Computed properties of ZrNbBi (I4/mmm)

This crystal was built from ZrNbSb (I4/mmm; itself a constructed crystal) by replacing Sb by Bi.

Our DFT code relaxed the cell in r2SCAN, with our DFT code's soft PAW datasets, plane waves to 500 eV, Gaussian smearing of 0.1 eV. A copy was also relaxed with the hybrid HSE06 (our DFT code), PBEsol (our DFT code) and the machine-learned potential PET-OMat-S.

Computing times, on virtual CPUs of a shared AMD EPYC server
Method | k-points | One run
r2SCAN (our DFT code) | 9×9×9 | 61 s on 1 CPU
r2SCAN (VASP) | 9×9×9 | not given
PBEsol (our DFT code) | 9×9×9 | 53 s on 1 CPU
r2SCAN+SOC (our DFT code) | 9×9×9 | 2.3 min on 2 CPUs
TM (VASP) | 9×9×9 | not given
HSE06 (our DFT code) | 7×7×7 | 93 s on 6 CPUs
PET-OMat-S | n/a | under 1 s on 1 CPU
One run is the wall time to compute the 6-atom cell from scratch, at fixed geometry with those k-points, plus any analysis of its bands, orbitals and charges, which differs between methods.

HSE06 tends to make a metal's bands too wide and its moments too large, so a GGA is often nearer to measurement. The density of states is a broadened average over interpolated bands, and can be 20% or more from the value at the Fermi level itself. A review of the runs doubts the density of states from HSE06 (our DFT code), as the k-mesh, or the interpolation on it, may be too coarse.

Property | r2SCAN | HSE06 | PBEsol | PET-OMat-S
Formation energy (eV/atom) | −0.278 | −0.334 | −0.244 | −0.172
Volume per atom (Å³) | 22.48 | 22.08 | 21.82 | 22.89
Bulk modulus (GPa) | n/a | 121 | 118 | 98
Density of states at E_F (states/eV per atom) | 0.54 | 0.38 | 0.58 | n/a
Shear modulus (GPa) | n/a | n/a | 25 | 15
Highest phonon at Γ (cm⁻¹) | 215 | 223 | 217 | 211

It has no band gap in r2SCAN, and the states at the Fermi level are mainly Zr d and Nb d. It has none in HSE06 either.

At 0 K, r2SCAN finds no imaginary vibration at the zone centre.

The crystal is tetragonal (I4/mmm). Its primitive cell in POSCAR format:
ZrNbBi
1.0
0 -4.238 0
0 0 -4.238
7.5082 -2.119 2.119
Zr Nb Bi
2 2 2
Direct
0.1558 0.8442 0.6883
0.8442 0.1558 0.3117
0.5 0 0
0 0.5 0
0.3577 0.6423 0.2845
0.6423 0.3577 0.7155